Relaxed crystal structures

MoTe2 (Pmn21), relaxed in r2SCAN+D4:
{"group": "Pmn2_1", "cell": {"a": 3.493, "b": 6.327, "c": 14.272}, "sites": [["Mo", "2a", 0, 0.5954, 0.5], ["Mo", "2a", 0, 0.0444, 0.0141], ["Te", "2a", 0, 0.8535, 0.6508], ["Te", "2a", 0, 0.6519, 0.1086], ["Te", "2a", 0, 0.3037, 0.8633], ["Te", "2a", 0, 0.2031, 0.4054]]}

MoTe2 (P31m), relaxed in r2SCAN+D4:
{"group": "P31m", "cell": {"a": 6.189, "c": 7.162}, "sites": [["Mo", "3c", 0.3933, 0, 0.5], ["Te", "1a", 0, 0, 0.6884], ["Te", "2b", "1/3", "2/3", 0.7653], ["Te", "3c", 0.6909, 0, 0.2462]]}

MoTe2 (P3m1), relaxed in r2SCAN+D4:
{"group": "P3m1", "cell": {"a": 7.147, "c": 7.185}, "sites": [["Mo", "1a", 0, 0, 0.48], ["Mo", "3d", 0.4693, 0.5307, 0.4693], ["Te", "1b", "1/3", "2/3", 0.7593], ["Te", "3d", 0.8272, 0.1728, 0.7039], ["Te", "1c", "2/3", "1/3", 0.2665], ["Te", "3d", 0.1643, 0.8357, 0.2095]]}

MoTe2 (P31m), relaxed in r2SCAN+D4:
{"group": "P31m", "cell": {"a": 6.424, "c": 6.595}, "sites": [["Mo", "3c", 0.2626, 0, 0.5], ["Te", "1a", 0, 0, 0.8101], ["Te", "2b", "1/3", "2/3", 0.7325], ["Te", "3c", 0.6424, 0, 0.2444]]}

Mo2Te3S (Cm), relaxed in r2SCAN+D4:
{"group": "Cm", "cell": {"a": 14.808, "b": 3.401, "c": 6.094, "beta": 105.9}, "sites": [["Mo", "2a", 0.9926, 0, 0.6012], ["Mo", "2a", 0.5037, 0, 0.9933], ["S", "2a", 0.5753, 0, 0.4289], ["Te", "2a", 0.8867, 0, 0.1482], ["Te", "2a", 0.1434, 0, 0.9758], ["Te", "2a", 0.3538, 0, 0.6241]]}

Mo2Te3S (Cm), no spin, relaxed in r2SCAN+D4:
{"group": "Cm", "cell": {"a": 15.392, "b": 3.39, "c": 6.292, "beta": 115.44}, "sites": [["Mo", "2a", 0.9927, 0, 0.595], ["Mo", "2a", 0.5068, 0, 0.9669], ["Te", "2a", 0.6097, 0, 0.468], ["Te", "2a", 0.8918, 0, 0.0999], ["S", "2a", 0.1195, 0, 0.9853], ["Te", "2a", 0.3508, 0, 0.5459]]}

Mo2Te3S (P-1), relaxed in r2SCAN+D4:
{"group": "P-1", "cell": {"a": 6.755, "b": 7.153, "c": 7.878, "alpha": 105.86, "beta": 101.96, "gamma": 118.13}, "sites": [["Mo", "2i", 0.7838, 0.8148, 0.985], ["Mo", "2i", 0.2739, 0.8144, 0.9868], ["S", "2i", 0.0339, 0.2027, 0.2407], ["Te", "2i", 0.5653, 0.2368, 0.2967], ["Te", "2i", 0.0208, 0.6828, 0.2207], ["Te", "2i", 0.518, 0.6829, 0.2163]]}

Mo3PoTe5 (P31m), relaxed in r2SCAN+D4:
{"group": "P31m", "cell": {"a": 6.228, "c": 7.17}, "sites": [["Mo", "3c", 0.3957, 0, 0.5], ["Po", "1a", 0, 0, 0.7067], ["Te", "2b", "1/3", "2/3", 0.7643], ["Te", "3c", 0.6927, 0, 0.2488]]}

Mo3PoTe5 (P3), no spin, relaxed in r2SCAN+D4:
{"group": "P3", "cell": {"a": 6.208, "c": 7.218}, "sites": [["Mo", "3d", 0.3939, 0.0027, 0.5], ["Te", "1a", 0, 0, 0.6864], ["Po", "1b", "1/3", "2/3", 0.7783], ["Te", "1c", "2/3", "1/3", 0.7642], ["Te", "3d", 0.6907, 0.0002, 0.2495]]}
